Relaxed structures from a DFT study of these cases:
- a Si dangling bond (backed by two N and one O) with P in place of the Si near the interface of SiO2 on Si3N4
- a Si dangling bond (backed by two N and one O) near the interface of SiO2 on Si3N4

They can include metastable forms and reference structures, such as a clean host or a free molecule. Learned potentials proposed many of the starting structures, and made any amorphous part.

A periodic cell (H10N81O75PSi96, charge +2), relaxed in r2SCAN:
263
Lattice="11.3 0 0 0 11.3 0 0.0291 0.0511 25.4063" pbc="T T T"
O 6.303 10.258 0.117
Si 6.826 8.716 0.177
O 8.976 5.943 0.346
N 1.736 6.521 0.345
Si 3.194 9.808 0.279
N 10.693 7.951 0.438
O 10.289 10.685 0.424
O 4.958 6.019 0.822
N 4.156 8.446 0.809
O 11.101 3.004 0.9
N 1.642 9.351 0.859
N 8.354 3.148 0.958
Si 1.281 1.975 1.056
Si 6.107 4.907 1.102
N 3.76 11.232 1.075
P 9.715 2.518 1.208
Si 3.475 3.932 1.321
Si 10.003 6.647 1.342
Si 5.503 11.009 1.268
N 6.274 1.145 1.634
O 2.599 2.597 1.693
N 5.076 3.617 1.742
N 6.617 8.094 1.792
Si 10.645 11.198 1.932
N 9.352 1.135 1.988
Si 7.714 1.865 2.006
N 11.156 5.547 2.026
Si 1.49 6.183 1.967
N 0.685 0.954 2.233
N 2.665 5.008 2.342
N 7.087 5.422 2.444
Si 5.007 8.501 2.357
H 10.289 9.085 2.645
Si 1.32 9.244 2.565
Si 5.466 2.254 2.735
N 5.205 10.14 2.782
Si 7.367 7.082 2.907
N 9.146 7.216 2.869
N 10.967 9.809 2.861
Si 3.749 11.083 2.877
N 1.456 7.595 3.083
N 7.044 2.737 3.363
H 3.704 6.89 3.442
Si 10.918 4.697 3.516
N 2.377 10.242 3.495
N 4.295 1.325 3.625
Si 7.725 4.325 3.557
N 4.429 7.551 3.685
N 0.823 3.484 3.776
N 9.447 3.89 3.778
Si 0.712 1.745 3.903
Si 2.356 4.274 3.861
H 9.721 1.822 4.133
Si 9.896 7.176 4.386
N 10.477 1.248 4.463
N 6.879 7.322 4.556
N 2.419 5.694 4.739
N 11.142 6.109 4.651
Si 1.405 6.978 4.756
N 1.961 1.156 4.928
N 3.413 3.54 4.983
Si 3.527 1.881 5.129
Si 1.909 10.714 5.122
N 7.802 4.979 5.173
Si 5.27 7.213 5.163
H 7.589 2.095 5.279
Si 9.018 3.817 5.569
N 0.341 10.361 5.656
Si 10.264 0.242 5.791
Si 7.775 6.56 5.816
N 9.222 7.606 5.847
N 8.25 2.348 6.013
Si 3.317 4.999 5.972
N 4.88 5.659 5.996
N 1.886 7.712 6.245
N 3.117 10.122 6.207
N 8.933 10.555 6.26
H 10.624 5.21 6.439
H 5.588 10.664 6.364
N 5.118 8.261 6.553
N 4.205 1.515 6.664
N 10.003 4.468 6.742
Si 3.405 8.513 6.827
Si 9.278 8.968 6.93
Si 4.327 11.108 6.947
N 10.723 0.787 7.309
N 7.053 6.479 7.345
N 2.296 5.149 7.371
Si 5.841 5.198 7.392
Si 0.354 10.578 7.381
Si 7.502 2.367 7.581
N 6.119 3.464 7.576
Si 1.863 6.77 7.773
N 7.745 9.076 7.79
Si 8.02 10.815 7.781
N 6.819 0.776 7.927
Si 6.387 8.051 7.858
N 10.767 9.194 7.923
N 1.633 0.17 8.119
Si 4.698 2.516 8.082
N 0.565 3.144 8.185
Si 10.237 3.8 8.296
N 3.222 7.646 8.331
Si 0.53 1.466 8.387
N 8.948 2.68 8.528
Si 1.958 4.022 8.619
N 4.233 10.798 8.667
N 4.954 5.471 8.814
N 3.271 3.04 8.856
N 0.604 6.9 8.948
Si 5.676 0.309 9.246
N 8.923 11.121 9.201
Si 0.243 8.552 9.313
Si 4.353 6.944 9.444
Si 2.602 10.928 9.417
N 5.677 8.066 9.462
Si 9.431 1.427 9.617
N 10.227 4.833 9.645
H 5.328 4.913 9.576
N 5.12 1.819 9.684
N 1.693 9.509 9.845
N 11.121 1.265 9.961
N 1.72 4.769 10.161
Si 0.272 5.7 10.239
H 9.424 4.739 10.251
N 6.497 10.587 10.287
Si 3.587 2.256 10.412
N 2.437 0.949 10.644
Si 8.078 11.129 10.694
Si 5.905 9.076 10.849
N 10.911 8.642 10.895
N 8.452 1.534 10.993
N 3.891 6.436 11.023
H 8.811 6.998 11.07
Si 0.669 0.83 11.377
Si 2.948 4.97 11.353
Si 1.191 9.174 11.463
N 3.695 3.43 11.701
Si 9.984 7.501 11.796
N 11.191 6.217 11.859
O 7.081 8.697 11.932
N 4.494 9.131 11.889
N 8.735 10.712 12.242
Si 3.789 7.596 12.31
N 0.97 10.643 12.264
N 2.06 7.97 12.381
Si 9.104 1.129 12.51
N 10.807 1.567 12.589
O 2.255 5.373 12.776
O 5.628 4.709 12.933
Si 1.18 6.577 12.95
Si 7.461 9.899 13.015
N 6.114 11.03 13.017
Si 4.555 3.504 13.259
N 9.636 8.125 13.348
Si 4.632 10.216 13.298
O 3.285 11.106 13.487
O 5.431 2.205 13.58
H 10.226 8.923 13.566
O 8.066 1.596 13.688
N 4.668 7.02 13.749
Si 1.728 10.722 13.795
Si 6.027 5.928 13.926
O 7.475 6.72 13.911
Si 6.527 1.109 13.958
Si 0.143 1.87 14.131
O 1.225 3.06 14.172
O 0.866 6.852 14.523
Si 8.427 7.912 14.546
O 0.94 0.541 14.615
O 3.626 3.716 14.614
O 1.554 9.394 14.665
N 7.579 9.413 14.661
N 4.855 9.523 14.881
O 10.283 2.177 15.189
Si 4.531 7.896 15.24
O 6.197 5.131 15.339
Si 2.265 3.275 15.415
O 6.395 0.5 15.47
Si 1.554 7.998 15.468
Si 6.287 10.161 15.635
O 3.07 7.601 15.849
O 9.127 7.76 15.991
O 2.43 1.858 16.245
O 5.666 7.395 16.313
O 1.542 4.353 16.446
Si 6.343 5.96 16.72
Si 10.247 1.987 16.788
O 10.516 5.781 16.829
O 0.821 8.229 16.88
O 8.743 1.564 17.129
O 6.137 9.941 17.245
O 0.077 0.939 17.254
O 7.836 6.077 17.346
Si 9.313 6.77 17.253
Si 1.684 0.887 17.369
Si 0.227 4.653 17.393
O 10.603 3.349 17.549
O 1.972 10.566 17.481
O 5.459 5.16 17.772
Si 1.213 9.25 18.091
O 4.656 2.81 18.381
Si 7.959 1.799 18.51
O 7.257 3.258 18.57
Si 5.819 10.775 18.603
O 6.835 0.697 18.688
O 2.239 1.573 18.736
Si 5.785 3.918 18.736
O 9.679 7.486 18.683
O 11.091 9.698 18.739
O 4.367 0.173 18.751
O 0.606 5.102 18.893
Si 3.807 1.648 19.126
O 2.083 8.4 19.198
Si 9.975 8.84 19.542
O 9.041 1.525 19.678
O 8.554 9.575 19.759
O 6.016 9.85 19.93
O 5.724 4.603 20.2
O 3.816 6.549 20.203
Si 0.723 4.98 20.491
Si 2.492 7.465 20.468
O 3.902 2.106 20.681
O 1.806 3.805 20.751
Si 7.361 9.859 20.829
O 1.298 6.444 20.946
Si 4.816 5.604 21.078
O 10.584 8.773 21.072
Si 8.952 1.014 21.203
O 10.639 4.548 21.296
Si 3.119 3.245 21.504
O 7.668 11.334 21.48
O 10.248 0.118 21.58
O 2.885 8.45 21.72
O 8.92 2.42 22.021
O 3.962 4.55 21.986
O 5.751 6.541 21.993
O 7.252 8.738 22.006
Si 10.848 10.018 22.099
O 1.132 10.307 22.327
Si 9.989 3.565 22.442
O 2.626 2.475 22.826
Si 6.768 7.439 22.847
Si 2.186 9.241 22.923
O 11.201 2.69 23.071
O 8.047 6.535 23.289
O 10.184 9.591 23.524
Si 1.359 2.967 23.648
O 9.267 4.346 23.679
O 1.394 4.642 23.77
O 1.262 8.197 23.779
O 3.626 6.601 24.013
O 3.2 9.881 24.045
Si 8.288 5.393 24.412
N 6.052 7.859 24.368
Si 2.49 5.553 24.562
O 1.47 1.904 24.903
O 6.866 4.853 25.042
Si 4.66 7.235 25.121
Si 9.912 9.341 25.072
O 3.327 4.302 25.183
O 8.401 8.906 25.274
Si 1.051 8.057 25.361

A periodic cell (H10N81O75PSi96, charge +1, net moment 1 μB), relaxed in r2SCAN:
263
Lattice="11.3 0 0 0 11.3 0 0.0291 0.0511 25.4063" pbc="T T T"
O 6.307 10.253 0.117
Si 6.835 8.712 0.192
N 1.728 6.521 0.343
Si 3.202 9.804 0.286
O 8.985 5.971 0.358
N 10.693 7.964 0.441
O 10.277 10.715 0.391
O 4.956 6.015 0.821
N 4.167 8.447 0.817
O 11.105 3.034 0.905
N 1.648 9.354 0.851
N 8.356 3.162 0.953
Si 1.278 2.007 1.063
Si 6.117 4.918 1.115
N 3.768 11.23 1.071
P 9.722 2.563 1.253
Si 3.478 3.943 1.325
Si 5.509 11.01 1.265
Si 9.99 6.681 1.396
N 6.274 1.153 1.613
O 2.617 2.595 1.684
N 5.08 3.623 1.738
N 6.633 8.088 1.802
Si 10.649 11.223 1.9
N 9.356 1.155 1.989
Si 7.713 1.875 1.994
N 11.145 5.553 2.038
Si 1.474 6.18 1.969
N 0.685 0.974 2.222
N 2.653 5.006 2.338
Si 5.027 8.499 2.367
N 7.091 5.426 2.451
Si 1.312 9.245 2.562
Si 5.466 2.255 2.726
H 10.271 9.144 2.769
N 10.986 9.86 2.83
N 5.216 10.146 2.778
Si 7.423 7.087 2.924
N 9.167 7.24 2.895
Si 3.755 11.082 2.874
N 1.463 7.593 3.066
N 7.037 2.732 3.355
H 3.632 6.993 3.491
N 2.383 10.242 3.488
N 4.298 1.327 3.62
Si 7.71 4.325 3.569
Si 10.892 4.725 3.551
N 4.442 7.562 3.694
N 0.808 3.487 3.768
N 9.427 3.875 3.772
Si 0.706 1.756 3.901
Si 2.331 4.29 3.862
H 9.721 1.828 4.138
Si 10.086 7.417 4.416
N 10.476 1.256 4.473
N 6.894 7.306 4.563
N 2.403 5.716 4.734
N 11.113 6.055 4.682
Si 1.327 6.975 4.756
N 1.961 1.159 4.919
N 3.397 3.549 4.977
Si 3.521 1.89 5.118
Si 1.908 10.717 5.112
N 7.753 4.931 5.195
Si 5.288 7.204 5.16
H 7.582 2.057 5.28
Si 8.994 3.794 5.562
N 0.345 10.38 5.66
Si 10.259 0.237 5.789
Si 7.811 6.533 5.81
N 9.219 7.549 5.897
N 8.246 2.31 6.013
Si 3.303 5.014 5.957
N 4.87 5.657 5.995
N 1.881 7.705 6.249
N 3.113 10.118 6.202
N 8.936 10.533 6.26
H 10.585 5.197 6.39
H 5.586 10.662 6.359
N 5.118 8.255 6.554
N 4.199 1.512 6.657
N 9.984 4.448 6.731
Si 3.4 8.501 6.814
Si 9.269 8.928 6.923
Si 4.322 11.103 6.935
N 10.707 0.78 7.318
N 7.046 6.462 7.338
N 2.293 5.147 7.372
Si 5.84 5.192 7.377
Si 0.347 10.572 7.378
Si 7.496 2.353 7.575
N 6.114 3.453 7.575
Si 1.86 6.769 7.765
Si 6.389 8.032 7.846
N 7.741 9.068 7.804
Si 8.024 10.797 7.773
N 6.819 0.76 7.93
N 10.766 9.191 7.927
N 1.626 0.167 8.12
Si 4.693 2.51 8.072
N 0.559 3.139 8.184
Si 10.229 3.797 8.28
N 3.22 7.643 8.332
Si 0.522 1.462 8.379
N 8.939 2.676 8.529
Si 1.954 4.016 8.608
N 4.229 10.796 8.662
N 4.949 5.458 8.807
N 3.265 3.031 8.853
N 0.61 6.896 8.956
Si 5.674 0.302 9.238
N 8.919 11.114 9.202
Si 0.243 8.549 9.306
Si 4.352 6.933 9.431
Si 2.601 10.924 9.408
N 5.677 8.053 9.46
Si 9.428 1.421 9.607
N 10.226 4.826 9.637
H 5.335 4.907 9.568
N 5.116 1.811 9.68
N 1.695 9.506 9.847
N 11.118 1.263 9.961
N 1.716 4.756 10.159
H 9.411 4.751 10.228
Si 0.27 5.692 10.229
N 6.488 10.585 10.294
Si 3.585 2.249 10.402
N 2.436 0.942 10.648
Si 8.073 11.124 10.687
Si 5.904 9.066 10.837
N 10.913 8.638 10.894
N 8.451 1.529 10.991
N 3.889 6.428 11.018
H 8.811 6.994 11.068
Si 2.944 4.964 11.343
Si 0.672 0.825 11.367
Si 1.191 9.17 11.459
N 3.695 3.424 11.699
Si 9.987 7.496 11.789
N 11.189 6.209 11.856
O 7.075 8.69 11.933
N 4.494 9.123 11.889
N 8.731 10.706 12.239
Si 3.788 7.588 12.301
N 0.966 10.638 12.265
N 2.06 7.967 12.384
Si 9.102 1.123 12.503
N 10.805 1.559 12.59
O 2.255 5.368 12.772
O 5.633 4.701 12.932
Si 1.179 6.571 12.942
Si 7.456 9.895 13.007
N 6.11 11.026 13.02
Si 4.553 3.498 13.25
N 9.638 8.12 13.344
Si 4.63 10.208 13.292
O 3.284 11.098 13.49
O 5.429 2.202 13.584
H 10.218 8.928 13.552
O 8.065 1.59 13.686
N 4.671 7.012 13.746
Si 1.726 10.717 13.79
Si 6.028 5.923 13.921
O 7.478 6.714 13.913
Si 6.526 1.104 13.955
Si 0.142 1.863 14.126
O 1.22 3.058 14.174
O 0.867 6.844 14.52
Si 8.429 7.911 14.54
O 0.944 0.539 14.617
O 3.626 3.713 14.61
O 1.55 9.392 14.668
N 7.579 9.409 14.657
N 4.854 9.517 14.88
O 10.284 2.17 15.19
Si 4.532 7.89 15.234
O 6.2 5.127 15.338
Si 2.265 3.274 15.41
O 6.396 0.497 15.47
Si 1.554 7.991 15.461
Si 6.287 10.158 15.631
O 3.071 7.595 15.844
O 9.128 7.76 15.988
O 2.433 1.859 16.244
O 5.665 7.391 16.313
O 1.544 4.352 16.444
Si 6.345 5.958 16.717
Si 10.252 1.985 16.788
O 10.516 5.78 16.828
O 0.827 8.223 16.879
O 8.749 1.563 17.134
O 6.141 9.94 17.244
O 0.083 0.94 17.257
O 7.839 6.078 17.345
Si 9.315 6.773 17.251
Si 1.69 0.885 17.366
Si 0.229 4.654 17.393
O 10.606 3.349 17.546
O 1.976 10.564 17.477
O 5.464 5.156 17.77
Si 1.219 9.246 18.088
O 4.663 2.809 18.384
Si 7.966 1.799 18.516
O 7.263 3.258 18.573
Si 5.827 10.774 18.603
O 6.841 0.698 18.686
O 2.247 1.569 18.734
Si 5.791 3.92 18.74
O 9.681 7.489 18.68
O 11.095 9.696 18.731
O 4.375 0.173 18.753
O 0.606 5.103 18.891
Si 3.813 1.648 19.129
O 2.091 8.4 19.195
Si 9.981 8.843 19.543
O 9.047 1.527 19.683
O 8.56 9.576 19.76
O 6.026 9.852 19.93
O 5.733 4.61 20.199
O 3.822 6.551 20.205
Si 0.726 4.982 20.492
Si 2.499 7.469 20.472
O 3.905 2.107 20.681
O 1.817 3.811 20.739
Si 7.369 9.858 20.836
O 1.302 6.448 20.939
Si 4.825 5.61 21.085
O 10.596 8.776 21.067
Si 8.963 1.018 21.212
O 10.642 4.554 21.291
Si 3.122 3.248 21.506
O 7.676 11.338 21.479
O 10.257 0.117 21.578
O 2.889 8.454 21.718
O 8.928 2.426 22.023
O 3.972 4.549 21.982
O 5.762 6.547 21.991
O 7.257 8.738 22.007
Si 10.857 10.017 22.106
O 1.143 10.306 22.324
Si 9.993 3.578 22.453
O 2.624 2.479 22.822
Si 6.776 7.441 22.863
Si 2.193 9.238 22.933
O 11.212 2.702 23.06
O 8.058 6.538 23.29
O 10.189 9.586 23.519
Si 1.364 2.984 23.653
O 9.275 4.362 23.683
O 1.405 4.657 23.748
O 1.264 8.197 23.778
O 3.63 6.607 24.015
O 3.213 9.877 24.044
Si 8.303 5.411 24.436
N 6.057 7.858 24.375
Si 2.489 5.563 24.569
O 1.465 1.929 24.907
O 6.874 4.871 25.047
Si 4.663 7.237 25.131
Si 9.915 9.346 25.077
O 3.318 4.305 25.182
O 8.401 8.914 25.249
Si 1.046 8.06 25.366

A periodic cell (H10N81O75PSi96, charge +2), relaxed in HSE06:
263
Lattice="11.3 0 0 0 11.3 0 0.0291 0.0511 25.4063" pbc="T T T"
O 6.301 10.26 0.126
Si 6.821 8.72 0.186
O 8.992 5.941 0.344
Si 3.196 9.805 0.289
N 1.735 6.528 0.365
O 10.286 10.686 0.438
N 10.693 7.958 0.459
O 4.965 6.014 0.826
N 4.164 8.449 0.816
O 11.095 3.008 0.933
N 1.647 9.351 0.875
N 8.36 3.142 0.975
Si 1.276 1.995 1.072
Si 6.113 4.903 1.104
N 3.761 11.229 1.084
P 9.716 2.523 1.242
Si 3.477 3.941 1.333
Si 5.501 11.007 1.277
Si 10.005 6.648 1.351
N 6.274 1.143 1.645
O 2.597 2.609 1.708
N 5.078 3.618 1.748
N 6.614 8.095 1.8
Si 10.647 11.203 1.942
N 9.354 1.139 2.001
Si 7.713 1.864 2.013
N 11.157 5.553 2.039
Si 1.488 6.191 1.986
N 0.686 0.96 2.239
N 2.665 5.015 2.353
N 7.092 5.42 2.442
Si 5.009 8.504 2.365
Si 1.319 9.25 2.578
Si 5.467 2.253 2.738
H 10.292 9.092 2.669
N 5.203 10.143 2.789
Si 7.363 7.077 2.908
N 9.142 7.211 2.872
N 10.971 9.817 2.871
Si 3.748 11.085 2.882
N 1.45 7.601 3.099
N 7.043 2.738 3.366
H 3.701 6.894 3.445
Si 7.735 4.324 3.55
Si 10.922 4.697 3.523
N 2.378 10.247 3.504
N 4.296 1.327 3.629
N 4.429 7.552 3.688
N 0.823 3.482 3.779
N 9.452 3.879 3.774
Si 0.714 1.743 3.907
Si 2.352 4.271 3.864
H 9.729 1.833 4.146
Si 9.879 7.149 4.389
N 10.48 1.251 4.469
N 6.873 7.321 4.553
N 2.412 5.69 4.742
N 11.14 6.106 4.657
Si 1.403 6.976 4.763
N 1.964 1.157 4.929
N 3.409 3.541 4.986
Si 3.527 1.882 5.13
Si 1.909 10.72 5.13
N 7.825 4.994 5.158
Si 5.267 7.21 5.163
H 7.581 2.112 5.272
Si 9.021 3.819 5.567
N 0.339 10.37 5.662
Si 10.266 0.245 5.795
Si 7.769 6.567 5.813
N 9.214 7.61 5.841
N 8.241 2.358 6.009
Si 3.316 5 5.972
N 4.88 5.656 5.992
N 1.892 7.708 6.248
N 3.112 10.122 6.215
N 8.934 10.558 6.258
H 10.621 5.209 6.437
H 5.582 10.655 6.379
N 5.113 8.259 6.55
N 4.206 1.515 6.662
N 10.009 4.462 6.739
Si 3.405 8.514 6.828
Si 9.275 8.973 6.924
Si 4.321 11.11 6.952
N 10.714 0.786 7.318
N 7.047 6.481 7.338
N 2.3 5.15 7.37
Si 5.839 5.2 7.387
Si 0.344 10.578 7.386
Si 7.501 2.371 7.579
N 6.118 3.467 7.576
Si 1.871 6.769 7.774
Si 6.381 8.052 7.847
N 7.736 9.079 7.771
Si 8.012 10.816 7.772
N 6.813 0.78 7.921
N 10.761 9.19 7.919
N 1.629 0.172 8.108
Si 4.701 2.513 8.078
N 0.568 3.143 8.186
Si 10.241 3.798 8.294
N 3.225 7.649 8.331
Si 0.53 1.467 8.386
N 8.949 2.681 8.521
Si 1.96 4.024 8.615
N 4.224 10.803 8.669
N 3.273 3.043 8.849
N 4.956 5.473 8.809
N 0.61 6.901 8.942
Si 5.672 0.311 9.24
N 8.916 11.114 9.189
Si 0.244 8.55 9.304
Si 4.359 6.944 9.438
Si 2.594 10.935 9.409
N 5.681 8.066 9.451
Si 9.434 1.415 9.595
N 10.233 4.836 9.637
H 5.33 4.914 9.568
N 5.112 1.818 9.677
N 1.688 9.513 9.83
N 11.118 1.256 9.951
H 9.431 4.744 10.243
N 1.726 4.775 10.152
Si 0.278 5.704 10.23
N 6.494 10.588 10.275
Si 3.579 2.257 10.401
N 2.425 0.955 10.631
Si 8.075 11.13 10.683
Si 5.916 9.074 10.838
N 10.919 8.635 10.887
N 8.457 1.529 10.972
N 3.9 6.431 11.014
H 8.823 6.986 11.055
Si 2.954 4.971 11.342
Si 0.669 0.824 11.364
Si 1.196 9.171 11.449
N 3.69 3.428 11.692
Si 9.99 7.495 11.786
N 11.201 6.219 11.851
O 7.101 8.7 11.908
N 4.513 9.114 11.882
N 0.977 10.64 12.247
N 8.74 10.717 12.227
Si 3.798 7.586 12.301
N 2.072 7.973 12.365
Si 9.106 1.132 12.49
N 10.813 1.559 12.574
O 2.264 5.38 12.763
O 5.614 4.697 12.939
Si 1.192 6.585 12.936
Si 7.474 9.895 12.999
N 6.124 11.019 13
Si 4.542 3.49 13.253
N 9.627 8.122 13.333
Si 4.649 10.198 13.283
O 3.301 11.082 13.456
O 5.419 2.191 13.563
H 10.219 8.913 13.56
O 8.056 1.608 13.65
N 4.671 7.014 13.742
Si 1.746 10.717 13.769
Si 6.527 1.105 13.932
Si 6.022 5.92 13.922
O 7.467 6.713 13.898
Si 0.14 1.853 14.121
O 1.172 3.082 14.207
O 0.878 6.866 14.507
Si 8.42 7.903 14.531
O 0.986 0.554 14.584
O 3.602 3.689 14.599
O 1.556 9.4 14.649
N 7.584 9.407 14.645
N 4.868 9.515 14.867
O 10.254 2.079 15.168
Si 4.539 7.892 15.229
O 6.201 5.128 15.335
O 6.408 0.498 15.442
Si 2.245 3.279 15.421
Si 1.563 8.009 15.455
Si 6.295 10.163 15.616
O 3.077 7.611 15.834
O 9.116 7.746 15.975
O 2.411 1.872 16.259
O 5.666 7.386 16.306
O 1.553 4.374 16.451
Si 6.345 5.955 16.714
Si 10.24 1.964 16.771
O 10.525 5.805 16.845
O 0.839 8.245 16.869
O 8.745 1.554 17.15
O 6.138 9.957 17.227
O 0.078 0.945 17.27
O 7.835 6.076 17.341
Si 9.305 6.777 17.25
Si 1.684 0.894 17.383
Si 0.224 4.656 17.379
O 10.59 3.358 17.464
O 1.97 10.575 17.496
O 5.468 5.146 17.763
Si 1.219 9.251 18.093
O 4.661 2.813 18.412
Si 7.962 1.796 18.526
O 7.259 3.252 18.584
Si 5.825 10.775 18.594
O 6.842 0.692 18.693
O 2.249 1.571 18.747
Si 5.793 3.921 18.743
O 9.655 7.5 18.678
O 11.096 9.682 18.745
O 4.378 0.176 18.756
O 0.588 5.047 18.894
Si 3.813 1.645 19.142
O 2.09 8.399 19.195
Si 9.97 8.842 19.547
O 9.035 1.527 19.7
O 8.556 9.581 19.772
O 6.021 9.844 19.916
O 5.738 4.627 20.194
O 3.818 6.558 20.217
Si 0.718 4.965 20.489
Si 2.487 7.465 20.467
O 3.894 2.094 20.698
O 1.806 3.804 20.77
Si 7.354 9.859 20.83
O 1.291 6.437 20.914
Si 4.822 5.61 21.08
O 10.574 8.776 21.079
Si 8.944 1.01 21.22
O 10.637 4.543 21.298
Si 3.121 3.243 21.515
O 7.658 11.332 21.487
O 10.233 0.111 21.603
O 2.857 8.445 21.727
O 8.925 2.414 22.039
O 3.975 4.544 21.975
O 5.75 6.541 22.004
O 7.238 8.738 22.004
Si 10.836 10.012 22.115
O 1.118 10.301 22.344
Si 9.989 3.566 22.448
O 2.63 2.491 22.846
Si 6.765 7.442 22.853
Si 2.174 9.237 22.936
O 11.207 2.709 23.082
O 8.042 6.54 23.298
O 10.179 9.585 23.541
Si 1.362 2.988 23.661
O 9.261 4.354 23.673
O 1.399 4.658 23.785
O 1.256 8.198 23.8
O 3.625 6.606 24.034
O 3.19 9.877 24.055
Si 8.291 5.397 24.415
N 6.054 7.861 24.376
Si 2.49 5.562 24.585
O 1.462 1.935 24.921
O 6.878 4.85 25.051
Si 4.666 7.236 25.133
Si 9.908 9.343 25.09
O 3.322 4.309 25.198
O 8.399 8.911 25.297
Si 1.05 8.062 25.38
